Relaxed point defects in InAlSSe (C2/c)

Each is one defect in a periodic cell, named by the atoms that it adds and removes. Nearby atoms may have rearranged, and its site needn't be the most stable one. Unless it was free, the lattice is the bulk crystal's, which may come from another functional.

One S vacancy (Al16In16S15Se16, charge +2), relaxed in r2SCAN:
63
Lattice="0 -10.5284 0 -10.6158 0 0.1392 2.1734 0 -15.7272" pbc="T T T"
Se -6.196 -9.681 -14.579
Se 1.227 -7.514 -14.458
Se -3.623 -1.774 -14.501
Se -0.996 -4.426 -14.424
In -1.278 -10.025 -14.114
In 1.368 -2.482 -14.055
In -3.774 -7.332 -13.853
In -5.822 -4.057 -13.945
Al -7.375 -8.081 -13.403
Al 0.213 -5.911 -12.978
Al -2.323 -3.071 -12.961
Al -4.992 -0.492 -13
S -6.194 -7.033 -11.912
S 1.579 -4.596 -11.796
S -6.347 -1.834 -11.796
S -3.744 -9.689 -11.688
S -1.203 -7.11 -11.689
S -3.654 -4.429 -11.746
S -1.009 -1.771 -11.64
Al -7.622 -5.928 -10.553
Al -5.017 -3.134 -10.505
Al -2.408 -0.474 -10.44
Al -0.052 -8.067 -10.115
In -1.467 -4.054 -9.595
In -6.004 -10.147 -9.416
In -3.604 -7.238 -9.448
In -8.698 -2.481 -9.315
Se -8.585 -7.626 -9.144
Se -6.388 -4.489 -9.077
Se -1.321 -9.548 -8.86
Se -3.709 -1.85 -8.946
Se 0.381 -3.27 -6.71
Se -4.911 -8.55 -6.645
Se -2.035 -6.132 -6.591
Se -7.34 -0.895 -6.525
In 0.198 -8.281 -5.919
In -7.092 -6.383 -5.927
In -5.224 -3.135 -5.859
In -1.832 -1.026 -5.888
Al -0.794 -4.673 -5.161
Al -6.087 -9.964 -5.107
Al -3.488 -7.352 -5.139
Al -8.823 -2.079 -5.064
S -7.402 -8.61 -3.863
S -4.77 -5.998 -3.855
S 0.537 -5.983 -3.907
S -2.077 -3.313 -3.897
S -4.743 -0.743 -3.869
S -2.118 -8.601 -3.848
S -7.446 -3.343 -3.793
S -10.06 -0.69 -3.775
Al -3.422 -9.962 -2.605
Al -6.041 -7.355 -2.563
Al -0.689 -2.065 -2.617
Al -8.733 -4.686 -2.515
In -9.697 -8.312 -1.803
In -2.453 -6.35 -1.784
In -4.287 -3.097 -1.835
In -7.655 -1.046 -1.805
Se -2.157 -0.854 -1.159
Se -4.626 -8.576 -1.071
Se -7.474 -6.135 -1.092
Se -9.914 -3.279 -0.975

One S vacancy (Al16In16S15Se16, charge -2), relaxed in r2SCAN:
63
Lattice="0 -10.5284 0 -10.6158 0 0.1392 2.1734 0 -15.7272" pbc="T T T"
Se 1.526 -7.185 -14.675
Se -3.764 -2.127 -14.662
Se -6.346 -9.719 -14.539
Se -0.742 -4.397 -14.266
In -0.678 -9.379 -13.912
In -5.889 -4.279 -13.904
In 1.073 -1.969 -13.713
In -4.285 -7.349 -13.588
Al -5.029 -0.669 -13.217
Al -7.753 -8.482 -13.038
Al -2.374 -3.211 -12.986
Al 0.633 -5.812 -12.788
S -1.002 -7.238 -11.989
S -6.387 -2.019 -12.042
S -3.758 -9.864 -11.946
S 1.511 -9.806 -11.941
S -3.743 -4.541 -11.799
S -1.115 -1.844 -11.765
S -6.471 -7.223 -11.714
Al -8.055 -5.792 -10.776
Al 0.264 -8.486 -10.587
Al -5.108 -3.212 -10.574
Al -2.501 -0.608 -10.544
In -1.276 -5.223 -9.847
In -5.723 -9.471 -9.62
In -8.099 -1.179 -9.648
In -3.416 -7.443 -9.444
Se -6.732 -4.371 -9.313
Se -1.248 -9.655 -9.145
Se -3.892 -1.827 -9.054
Se -9.092 -7.141 -8.972
Se 0.409 -3.29 -6.688
Se -4.825 -8.623 -6.45
In 0.155 -8.16 -6.428
Se -2.087 -6.109 -6.447
Se -7.301 -0.865 -6.403
In -1.645 -1.124 -6.023
In -6.958 -6.447 -5.945
In -5.189 -3 -5.91
Al -0.754 -4.652 -5.103
Al -3.461 -7.369 -4.959
Al -8.8 -2.116 -5.031
Al -6.065 -9.976 -4.938
S -2.073 -3.286 -3.889
S -7.416 -8.594 -3.795
S -10.039 -5.989 -3.756
S -4.794 -5.966 -3.798
S -10.061 -0.71 -3.78
S -2.093 -8.612 -3.69
S -7.414 -3.341 -3.738
S -4.787 -0.794 -3.677
Al -0.676 -2.065 -2.605
Al -3.44 -9.957 -2.5
Al -6.043 -7.345 -2.518
Al -8.735 -4.675 -2.499
In -7.736 -1.049 -1.701
In -9.746 -8.231 -1.618
In -2.509 -6.371 -1.556
In -4.064 -3.225 -1.513
Se -7.475 -6.112 -1.078
Se -2.105 -0.858 -1.115
Se -4.666 -8.555 -0.986
Se -9.934 -3.298 -0.953

One S vacancy (Al16In16S15Se16, charge +1, atomic moments summing to 0.4 μB), relaxed in r2SCAN:
63
Lattice="0 -10.5284 0 -10.6158 0 0.1392 2.1734 0 -15.7272" pbc="T T T"
Se -6.277 -9.774 -14.609
Se -3.557 -1.779 -14.591
Se 1.317 -7.463 -14.536
Se -0.929 -4.375 -14.474
In 1.351 -2.242 -14.08
In -1.319 -10.138 -13.982
In -5.957 -4.112 -13.861
In -3.542 -7.171 -13.749
Al -7.29 -8.054 -13.465
Al 0.358 -5.825 -13.083
Al -4.927 -0.503 -13.096
Al -2.291 -3.053 -13.007
S -6.129 -6.996 -11.958
S -3.608 -9.686 -11.872
S -6.298 -1.807 -11.89
S -1.09 -6.992 -11.8
S -8.868 -4.514 -11.807
S -3.661 -4.379 -11.811
S -0.972 -1.734 -11.731
Al -7.555 -5.86 -10.607
Al -5.007 -3.069 -10.532
Al -2.382 -0.482 -10.501
Al -0.037 -8.024 -10.195
In -1.759 -4.764 -9.544
In -8.863 -2.399 -9.451
In -6.005 -9.929 -9.398
In -3.855 -7.416 -9.398
Se -8.572 -7.542 -9.229
Se -6.375 -4.43 -9.113
Se -1.26 -9.543 -8.963
Se -3.729 -1.765 -9.012
Se 0.394 -3.322 -6.674
Se -4.927 -8.578 -6.526
Se -2.059 -6.161 -6.492
Se -7.358 -0.886 -6.464
In -1.74 -1.139 -5.972
In 0.124 -8.308 -5.884
In -7.097 -6.406 -5.903
In -5.222 -3.061 -5.883
Al -0.79 -4.695 -5.109
Al -6.131 -9.981 -5.008
Al -3.519 -7.357 -5.04
Al -8.823 -2.119 -5.031
S -2.099 -3.317 -3.897
S 0.539 -0.726 -3.902
S -7.44 -8.607 -3.789
S -2.13 -8.608 -3.78
S -4.812 -5.987 -3.796
S -4.784 -0.761 -3.778
S -10.078 -6.005 -3.719
S -7.449 -3.368 -3.744
Al -3.445 -9.966 -2.552
Al -0.714 -2.084 -2.604
Al -6.07 -7.351 -2.499
Al -8.743 -4.701 -2.464
In -4.302 -3.12 -1.78
In -9.718 -8.327 -1.744
In -2.481 -6.367 -1.722
In -7.694 -1.086 -1.748
Se -2.151 -0.86 -1.139
Se -4.644 -8.571 -1.023
Se -7.496 -6.133 -1.023
Se -9.962 -3.303 -0.946

One Se vacancy (Al16In16S16Se15, charge +2), relaxed in r2SCAN:
63
Lattice="0 -10.5284 0 -10.6158 0 0.1392 2.1734 0 -15.7272" pbc="T T T"
Se 1.496 -7.281 -14.619
Se -1.017 -4.421 -14.509
Se -3.806 -1.991 -14.545
Se -6.306 -9.712 -14.446
In -0.654 -9.539 -14.36
In -5.851 -4.133 -13.998
In 1.177 -2.255 -13.906
In -4.196 -7.475 -13.805
Al 0.254 -5.896 -13.139
Al -7.756 -8.522 -12.967
Al -2.42 -3.208 -13.013
Al -5.024 -0.601 -13.029
S -1.079 -7.144 -11.814
S 1.486 -4.547 -11.798
S -3.767 -9.816 -11.691
S -3.679 -4.549 -11.698
S -1.092 -1.961 -11.679
S -6.334 -1.914 -11.739
S -8.926 -9.917 -11.64
S -6.388 -7.344 -11.601
Al -0.027 -8.864 -10.997
Al -7.304 -5.497 -10.956
Al -4.958 -3.168 -10.462
Al -2.417 -0.61 -10.47
In -6.018 -10.138 -9.594
In -1.482 -4.131 -9.604
In -3.209 -7.329 -9.446
In -8.707 -2.248 -9.371
Se -1.072 -9.69 -9.096
Se -6.414 -4.468 -9.068
Se -3.68 -1.895 -8.898
Se 0.406 -3.245 -6.693
Se -4.91 -8.503 -6.649
Se -2.03 -6.107 -6.556
Se -7.346 -0.849 -6.497
In -7.048 -6.332 -5.855
In -1.724 -1.018 -5.922
In 0.135 -8.298 -5.756
In -5.214 -3.034 -5.79
Al -6.084 -9.903 -5.101
Al -3.509 -7.315 -5.133
Al -0.781 -4.637 -5.149
Al -8.805 -2.048 -5.04
S 0.503 -5.952 -3.852
S -4.781 -5.934 -3.861
S -2.074 -3.25 -3.917
S -7.376 -8.536 -3.839
S -2.135 -8.537 -3.814
S -10.056 -0.664 -3.754
S -4.767 -0.697 -3.847
S -7.453 -3.305 -3.738
Al -3.45 -9.91 -2.595
Al -0.687 -2.036 -2.602
Al -6.012 -7.29 -2.536
Al -8.759 -4.646 -2.481
In -2.419 -6.242 -1.81
In -4.321 -3.058 -1.794
In -7.742 -1.017 -1.71
In -9.562 -8.308 -1.646
Se -2.17 -0.813 -1.17
Se -7.456 -6.073 -1.074
Se -4.635 -8.536 -1.029
Se -9.94 -3.255 -0.929

One Se vacancy (Al16In16S16Se15, charge -2), relaxed in r2SCAN:
63
Lattice="0 -10.5284 0 -10.6158 0 0.1392 2.1734 0 -15.7272" pbc="T T T"
Se 1.66 -7.083 -14.845
Se -0.836 -4.201 -14.58
Se -3.606 -1.759 -14.638
Se -6.142 -9.644 -14.483
In -0.962 -9.432 -13.717
In -3.924 -7.414 -13.727
In 1.486 -1.905 -13.681
In -6.134 -4.561 -13.65
Al 0.466 -5.702 -13.285
Al -7.62 -8.346 -13.138
Al -2.299 -3.019 -13.105
Al -4.843 -0.521 -13.026
S 1.598 -9.597 -12.051
S -8.695 -4.462 -11.959
S -6.276 -7.077 -11.88
S -0.817 -6.943 -11.936
S -0.951 -1.632 -11.916
S -3.562 -9.68 -11.773
S -3.509 -4.414 -11.819
S -6.159 -1.898 -11.826
Al 0.777 -7.971 -10.628
Al -7.777 -6.044 -10.495
Al -4.85 -3.17 -10.463
Al -2.199 -0.392 -10.465
In 0.796 -2.882 -9.977
In -1.507 -5.017 -9.773
In -7.678 -0.442 -9.739
In -3.456 -7.435 -9.341
Se -0.775 -9.372 -9.219
Se -6.305 -4.584 -9.12
Se -3.427 -1.881 -8.996
Se 0.399 -3.34 -6.592
Se -4.904 -8.608 -6.531
Se -2.082 -6.138 -6.445
Se -7.397 -0.871 -6.377
In -5.265 -2.975 -6.178
In -7.025 -6.459 -5.955
In -1.662 -1.151 -6.042
In 0.021 -8.342 -5.851
Al -6.112 -9.959 -4.975
Al -3.549 -7.363 -5.029
Al -0.819 -4.681 -5.042
Al -8.829 -2.12 -4.948
S -4.878 -5.938 -3.892
S -2.131 -3.261 -3.887
S 0.521 -0.703 -3.863
S -7.46 -8.582 -3.815
S 0.471 -5.997 -3.767
S -4.776 -0.755 -3.764
S -2.133 -8.568 -3.748
S -7.442 -3.37 -3.702
Al -6.075 -7.316 -2.567
Al -0.747 -2.052 -2.569
Al -3.457 -9.942 -2.547
Al -8.776 -4.669 -2.446
In -2.524 -6.273 -1.662
In -4.33 -3.027 -1.636
In -7.771 -1.114 -1.586
In -9.592 -8.329 -1.546
Se -4.666 -8.506 -1.07
Se -7.474 -6.109 -1.064
Se -2.18 -0.822 -1.11
Se -9.969 -3.265 -0.92

One Se vacancy (Al16In16S16Se15, charge -1, atomic moments summing to 0.4 μB), relaxed in r2SCAN:
63
Lattice="0 -10.5284 0 -10.6158 0 0.1392 2.1734 0 -15.7272" pbc="T T T"
Se 1.615 -7.128 -14.811
Se -0.859 -4.2 -14.603
Se -3.636 -1.765 -14.614
Se -6.149 -9.64 -14.463
In 1.362 -2.025 -13.959
In -0.848 -9.422 -13.716
In -3.962 -7.449 -13.74
In -6.179 -4.458 -13.647
Al 0.43 -5.707 -13.288
Al -7.624 -8.351 -13.107
Al -2.326 -3.035 -13.107
Al -4.867 -0.524 -13.001
S 1.606 -9.6 -12.001
S -6.288 -7.065 -11.86
S -0.857 -6.936 -11.926
S -8.751 -4.452 -11.95
S -0.938 -1.683 -11.92
S -3.545 -4.448 -11.826
S -6.191 -1.906 -11.806
S -3.589 -9.704 -11.717
Al 0.743 -7.963 -10.624
Al -7.798 -6.024 -10.504
Al -4.872 -3.181 -10.461
Al -2.186 -0.442 -10.482
In 0.807 -2.888 -9.918
In -1.588 -4.887 -9.774
In -7.687 -0.531 -9.709
In -3.278 -7.533 -9.351
Se -0.786 -9.407 -9.194
Se -6.367 -4.541 -9.118
Se -3.381 -1.95 -9
Se -4.896 -8.563 -6.581
Se 0.412 -3.31 -6.593
Se -2.044 -6.121 -6.459
Se -7.382 -0.865 -6.396
In -5.312 -3.053 -6.09
In -1.707 -1.124 -5.992
In -7.022 -6.4 -5.917
In 0.06 -8.354 -5.807
Al -3.529 -7.343 -5.061
Al -6.083 -9.946 -5.022
Al -0.789 -4.666 -5.047
Al -8.821 -2.092 -4.953
S -4.842 -5.939 -3.876
S -2.12 -3.271 -3.884
S 0.53 -0.689 -3.855
S -7.403 -8.565 -3.827
S -2.128 -8.548 -3.76
S 0.491 -5.996 -3.77
S -4.731 -0.725 -3.81
S -7.437 -3.356 -3.707
Al -0.737 -2.052 -2.576
Al -3.443 -9.923 -2.548
Al -6.043 -7.31 -2.539
Al -8.758 -4.67 -2.446
In -2.496 -6.276 -1.686
In -4.369 -2.996 -1.698
In -7.757 -1.081 -1.597
In -9.567 -8.316 -1.54
Se -2.171 -0.821 -1.122
Se -4.649 -8.517 -1.042
Se -7.457 -6.097 -1.048
Se -9.952 -3.254 -0.926

One Al vacancy (Al15In16S16Se16, charge -3), relaxed in r2SCAN:
63
Lattice="0 -10.5284 0 -10.6158 0 0.1392 2.1734 0 -15.7272" pbc="T T T"
Se 1.421 -7.41 -14.753
Se -1.052 -4.377 -14.639
Se -3.77 -1.865 -14.523
Se -6.467 -9.955 -14.371
In -0.645 -9.509 -13.817
In -4.243 -7.748 -13.77
In 1.164 -2.177 -13.669
In -6.349 -4.593 -13.543
Al 0.313 -5.829 -13.301
Al -2.445 -3.191 -13.096
Al -7.727 -8.453 -13.001
Al -5.111 -0.751 -12.896
S -8.857 -4.48 -12.202
S -6.317 -7.077 -11.995
S -1.029 -7.059 -11.967
S -3.833 -9.879 -11.678
S -3.611 -4.57 -11.747
S -1.087 -1.979 -11.714
S -6.327 -2.091 -11.575
S -8.938 -9.592 -11.461
Al 0.25 -8.194 -10.522
Al -2.378 -0.564 -10.502
Al -4.875 -3.289 -10.364
In -3.958 -7.226 -9.812
In -1.333 -4.231 -9.766
In -6.934 -8.505 -9.579
In -8.69 -3.952 -9.443
Se -1.18 -9.542 -9.171
Se -5.942 -4.759 -8.852
Se -3.418 -2.026 -8.919
Se -9.203 -6.891 -8.771
Se -4.781 -8.526 -6.583
In 0.095 -8.317 -6.631
Se 0.432 -3.219 -6.587
Se -2.034 -6.022 -6.526
In -5.064 -3.155 -6.49
Se -7.313 -0.821 -6.497
In -6.97 -6.35 -5.865
In -1.656 -0.977 -5.88
Al -6 -9.945 -5.089
Al -3.422 -7.303 -5.071
Al -0.729 -4.639 -5.076
Al -8.717 -2.037 -4.992
S -7.317 -8.579 -3.851
S -4.628 -0.679 -3.851
S -2.034 -8.503 -3.772
S -4.738 -5.935 -3.83
S -2.04 -3.276 -3.842
S -9.999 -5.96 -3.725
S -7.369 -3.295 -3.702
S -10.003 -0.671 -3.711
Al -3.375 -9.857 -2.591
Al -0.65 -2.041 -2.568
Al -5.974 -7.322 -2.539
Al -8.706 -4.622 -2.478
In -9.604 -8.305 -1.847
In -4.356 -2.881 -1.799
In -2.464 -6.287 -1.724
In -7.747 -1.126 -1.524
Se -2.1 -0.76 -1.175
Se -7.42 -6.096 -1.103
Se -4.58 -8.52 -1.026
Se -9.902 -3.259 -0.902

One Al vacancy (Al15In16S16Se16, charge -2, atomic moments summing to 0.6 μB), loosely relaxed in r2SCAN:
63
Lattice="0 -10.5284 0 -10.6158 0 0.1392 2.1734 0 -15.7272" pbc="T T T"
Se 1.406 -7.29 -14.674
Se -1.088 -4.405 -14.524
Se -3.774 -1.899 -14.541
Se -6.439 -9.817 -14.432
In -0.754 -9.367 -13.807
In -4.349 -7.57 -13.812
In 1.143 -2.086 -13.638
In -6.362 -4.61 -13.44
Al 0.327 -5.759 -13.165
Al -7.762 -8.427 -12.985
Al -2.504 -3.195 -13.034
Al -5.088 -0.665 -12.996
S -8.841 -4.403 -12.023
S -6.36 -7.147 -11.86
S -3.72 -9.836 -11.79
S -0.965 -6.967 -11.752
S 1.601 -9.693 -11.704
S -1.101 -1.999 -11.676
S -6.378 -1.901 -11.654
S -3.73 -4.503 -11.636
Al 0.322 -8.297 -10.477
Al -2.39 -0.565 -10.508
Al -5.047 -3.13 -10.354
In -3.616 -7.47 -9.904
In -6.701 -9.045 -9.729
In -1.475 -4.122 -9.726
In -8.909 -4.614 -9.406
Se -1.232 -9.532 -9.148
Se -3.507 -1.954 -8.916
Se -6.293 -4.412 -8.791
Se -8.959 -7.24 -8.664
Se 0.513 -3.218 -6.691
Se -4.78 -8.507 -6.614
Se -1.986 -6.058 -6.6
Se -7.291 -0.785 -6.537
In 0.05 -8.407 -6.426
In -5.197 -3.021 -6.368
In -6.945 -6.317 -5.88
In -1.712 -1.006 -5.878
Al -0.673 -4.65 -5.18
Al -5.983 -9.924 -5.105
Al -3.406 -7.28 -5.107
Al -8.688 -2.019 -5.04
S -7.293 -8.573 -3.858
S -1.982 -3.294 -3.927
S -4.59 -0.656 -3.88
S -2.027 -8.477 -3.786
S -9.94 -5.963 -3.828
S -4.7 -5.921 -3.842
S -9.993 -0.687 -3.754
S -7.351 -3.287 -3.748
Al -3.335 -9.856 -2.592
Al -5.952 -7.304 -2.561
Al -0.63 -2.059 -2.605
Al -8.678 -4.638 -2.53
In -9.59 -8.279 -1.866
In -4.288 -2.889 -1.826
In -2.477 -6.25 -1.721
In -7.736 -1.138 -1.578
Se -2.067 -0.784 -1.182
Se -7.402 -6.085 -1.121
Se -4.563 -8.511 -1.047
Se -9.883 -3.288 -0.953

One In vacancy (Al16In15S16Se16, charge -1), relaxed in r2SCAN:
63
Lattice="0 -10.5284 0 -10.6158 0 0.1392 2.1734 0 -15.7272" pbc="T T T"
Se 1.501 -7.258 -14.599
Se -0.946 -4.403 -14.473
Se -3.799 -1.999 -14.539
Se -6.471 -9.894 -14.419
In -0.737 -9.467 -13.833
In -5.958 -4.286 -13.767
In 1.233 -2.178 -13.839
Al 0.318 -5.859 -13.067
Al -7.717 -8.5 -12.966
Al -2.409 -3.199 -13.021
Al -5.009 -0.59 -13.016
S -3.631 -9.836 -11.791
S -0.98 -7.228 -11.827
S -3.664 -4.589 -11.752
S 1.628 -4.561 -11.783
S -6.353 -7.225 -11.696
S -6.265 -1.961 -11.704
S -1.036 -1.984 -11.697
S -8.987 -9.831 -11.619
Al 0.361 -8.466 -10.489
Al -2.371 -0.619 -10.485
Al -7.654 -5.905 -10.426
Al -4.905 -3.232 -10.438
In -3.362 -7.538 -9.956
In -6.668 -9.409 -9.651
In -1.381 -4.248 -9.675
In -8.485 -2.222 -9.629
Se -1.132 -9.667 -9.073
Se -6.377 -4.454 -9.007
Se -3.512 -2.033 -8.917
Se -8.846 -7.26 -8.846
Se 0.416 -3.252 -6.726
Se -4.902 -8.513 -6.644
Se -2.045 -6.09 -6.604
Se -7.358 -0.826 -6.519
In 0.084 -8.253 -6.004
In -1.719 -1.046 -6.013
In -7.034 -6.336 -5.924
In -5.237 -3.018 -5.935
Al -0.776 -4.647 -5.183
Al -6.082 -9.907 -5.1
Al -3.495 -7.307 -5.145
Al -8.813 -2.043 -5.067
S -2.092 -3.284 -3.957
S -7.385 -8.551 -3.857
S -2.128 -8.557 -3.853
S -4.76 -5.944 -3.857
S -4.746 -0.698 -3.865
S 0.542 -0.672 -3.928
S -10.071 -5.962 -3.792
S -7.443 -3.286 -3.774
Al -0.718 -2.054 -2.657
Al -3.439 -9.902 -2.603
Al -6.011 -7.312 -2.556
Al -8.734 -4.664 -2.539
In -2.492 -6.356 -1.758
In -4.298 -2.987 -1.753
In -7.845 -1.058 -1.646
In -9.514 -8.265 -1.516
Se -2.151 -0.823 -1.198
Se -4.626 -8.531 -1.051
Se -7.442 -6.067 -1.099
Se -9.955 -3.278 -1.007

One interstitial S atom (Al16In16S17Se16, charge -2), loosely relaxed in r2SCAN:
65
Lattice="0 -10.5284 0 -10.6158 0 0.1392 2.1734 0 -15.7272" pbc="T T T"
Se 1.424 -7.456 -14.464
Se -6.415 -9.945 -14.372
Se -1.038 -4.605 -14.44
Se -3.506 -1.783 -14.445
In -2.018 -8.818 -13.704
In -4.448 -6.606 -13.656
In 0.199 -0.483 -13.748
S -6.349 -4.75 -13.608
In -8.171 -2.81 -13.583
Al 0.271 -5.991 -13.001
Al -2.283 -3.194 -12.981
Al -7.751 -8.661 -12.873
Al -4.942 -0.611 -12.944
S -3.645 -9.873 -11.567
Al -7.026 -5.413 -11.585
S 1.474 -4.664 -11.636
S -3.421 -4.56 -11.609
S -0.94 -2.006 -11.568
S -6.329 -7.544 -11.535
S -0.956 -7.183 -11.505
S -6.183 -1.828 -11.533
S -8.937 -9.911 -11.378
Al -4.797 -3.216 -10.43
Al -2.333 -0.712 -10.357
Al 0.427 -8.485 -10.277
In -3.359 -7.595 -9.623
In -1.244 -4.335 -9.6
In -8.424 -2.478 -9.464
In -6.781 -9.49 -9.352
Se -6.319 -4.652 -9.372
Se -1.149 -9.724 -8.959
Se -3.481 -2.089 -8.792
Se -8.829 -7.45 -8.497
Se -4.69 -8.669 -6.675
Se 0.556 -3.321 -6.7
Se -1.881 -6.245 -6.636
Se -7.235 -0.972 -6.541
In 0.343 -8.569 -6.435
In -6.83 -6.369 -6.227
In -1.535 -0.985 -5.99
In -5.064 -3.189 -5.864
Al -5.953 -10.036 -5.168
Al -3.311 -7.442 -5.154
Al -0.631 -4.787 -5.222
Al -8.658 -2.152 -5.033
S -7.296 -8.605 -4.064
S -1.967 -3.467 -3.975
S -9.841 -6.085 -3.916
S -4.568 -6.054 -3.892
S -4.671 -0.861 -3.93
S -1.998 -8.709 -3.836
S -7.272 -3.372 -3.745
S -9.929 -0.807 -3.748
Al -3.347 -10.073 -2.688
Al -5.926 -7.417 -2.718
Al -0.607 -2.216 -2.694
Al -8.594 -4.781 -2.591
In -9.522 -8.356 -1.947
In -2.435 -6.583 -1.721
In -4.112 -3.197 -1.602
In -7.735 -1.24 -1.521
Se -2.065 -0.972 -1.267
Se -4.621 -8.716 -1.211
Se -7.315 -6.228 -1.202
Se -9.859 -3.448 -1.059

One interstitial Se atom (Al16In16S16Se17, charge -2), loosely relaxed in r2SCAN:
65
Lattice="0 -10.5284 0 -10.6158 0 0.1392 2.1734 0 -15.7272" pbc="T T T"
Se 1.407 -7.467 -14.447
Se -0.921 -4.511 -14.418
Se -3.462 -1.734 -14.433
Se -6.347 -9.837 -14.349
In -2.016 -8.862 -13.688
In -4.526 -6.863 -13.706
Se -6.351 -4.795 -13.707
In 0.169 -0.478 -13.735
In -8.328 -2.855 -13.605
Al 0.286 -5.985 -12.977
Al -2.258 -3.167 -12.967
Al -4.928 -0.595 -12.931
Al -7.766 -8.648 -12.842
S 1.48 -4.676 -11.581
S -3.399 -4.542 -11.617
S -6.175 -1.834 -11.553
S -3.651 -9.861 -11.527
S -6.35 -7.56 -11.466
S -0.958 -7.184 -11.504
Al -7.016 -5.419 -11.522
S -0.935 -1.98 -11.526
S -8.953 -9.922 -11.378
Al -4.775 -3.202 -10.442
Al 0.427 -8.484 -10.27
Al -2.333 -0.69 -10.319
In -3.354 -7.52 -9.636
In -1.263 -4.311 -9.589
In -8.379 -2.449 -9.457
In -6.794 -9.561 -9.335
Se -6.276 -4.638 -9.341
Se -1.164 -9.684 -8.935
Se -3.487 -2.078 -8.776
Se -8.813 -7.472 -8.49
Se -4.7 -8.671 -6.688
Se 0.557 -3.327 -6.707
Se -1.875 -6.244 -6.649
Se -7.239 -0.985 -6.535
In 0.352 -8.563 -6.422
In -6.836 -6.374 -6.25
In -1.534 -0.965 -6.004
In -5.073 -3.198 -5.889
Al -5.95 -10.043 -5.175
Al -3.309 -7.445 -5.176
Al -0.639 -4.783 -5.23
Al -8.667 -2.162 -5.032
S -7.292 -8.61 -4.075
S -1.983 -3.458 -3.994
S -9.856 -6.089 -3.923
S -4.565 -6.064 -3.907
S -4.668 -0.863 -3.936
S -2.001 -8.709 -3.848
S -9.927 -0.801 -3.753
S -7.278 -3.374 -3.74
Al -3.35 -10.069 -2.695
Al -5.924 -7.421 -2.731
Al -0.616 -2.213 -2.717
Al -8.608 -4.786 -2.601
In -9.508 -8.366 -1.962
In -2.428 -6.579 -1.745
In -4.098 -3.214 -1.632
In -7.751 -1.255 -1.537
Se -2.065 -0.971 -1.282
Se -4.615 -8.707 -1.216
Se -7.317 -6.232 -1.223
Se -9.875 -3.444 -1.081

One interstitial Se atom (Al16In16S16Se17, charge -1, atomic moments summing to 0.7 μB), relaxed in r2SCAN:
65
Lattice="0 -10.5284 0 -10.6158 0 0.1392 2.1734 0 -15.7272" pbc="T T T"
Se 1.499 -7.389 -14.524
Se -0.948 -4.537 -14.487
Se -3.499 -1.786 -14.481
Se -6.302 -9.793 -14.431
In -4.537 -6.929 -13.776
In -1.987 -8.917 -13.656
In 0.179 -0.526 -13.679
Se -6.25 -4.688 -13.613
In -8.339 -2.86 -13.565
Al 0.302 -5.97 -13.062
Al -2.302 -3.229 -13.027
Al -4.941 -0.603 -13.005
Al -7.725 -8.619 -12.925
S -0.962 -7.233 -11.657
S -3.622 -9.861 -11.634
S -3.403 -4.566 -11.604
S 1.459 -4.64 -11.646
S -0.96 -1.99 -11.631
S -6.213 -1.776 -11.592
S -8.946 -9.91 -11.504
S -6.31 -7.547 -11.52
Al -7.037 -5.42 -11.494
Al -4.819 -3.191 -10.495
Al 0.418 -8.5 -10.364
Al -2.325 -0.689 -10.386
In -3.304 -7.53 -9.569
In -1.319 -4.288 -9.542
In -8.421 -2.432 -9.365
In -6.798 -9.513 -9.315
Se -6.314 -4.599 -9.335
Se -1.132 -9.709 -9.004
Se -3.496 -2.059 -8.859
Se -8.816 -7.435 -8.65
Se -4.726 -8.659 -6.664
Se 0.559 -3.358 -6.677
Se -1.89 -6.245 -6.602
In 0.388 -8.523 -6.491
Se -7.235 -0.992 -6.503
In -6.846 -6.384 -6.092
In -1.545 -1.006 -5.951
In -5.063 -3.188 -5.84
Al -0.638 -4.792 -5.181
Al -5.951 -10.044 -5.14
Al -3.323 -7.462 -5.139
Al -8.675 -2.175 -5.009
S -7.282 -8.636 -3.993
S -4.593 -6.084 -3.871
S -1.973 -3.452 -3.947
S -4.656 -0.858 -3.901
S -1.999 -8.728 -3.831
S -9.866 -6.089 -3.844
S -7.288 -3.397 -3.719
S -9.949 -0.81 -3.746
Al -0.608 -2.209 -2.657
Al -3.343 -10.069 -2.645
Al -5.918 -7.443 -2.65
Al -8.615 -4.777 -2.53
In -9.568 -8.383 -1.948
In -2.402 -6.578 -1.736
In -4.142 -3.203 -1.646
In -7.699 -1.233 -1.557
Se -7.315 -6.234 -1.161
Se -2.067 -0.969 -1.223
Se -4.594 -8.721 -1.132
Se -9.856 -3.411 -1.003
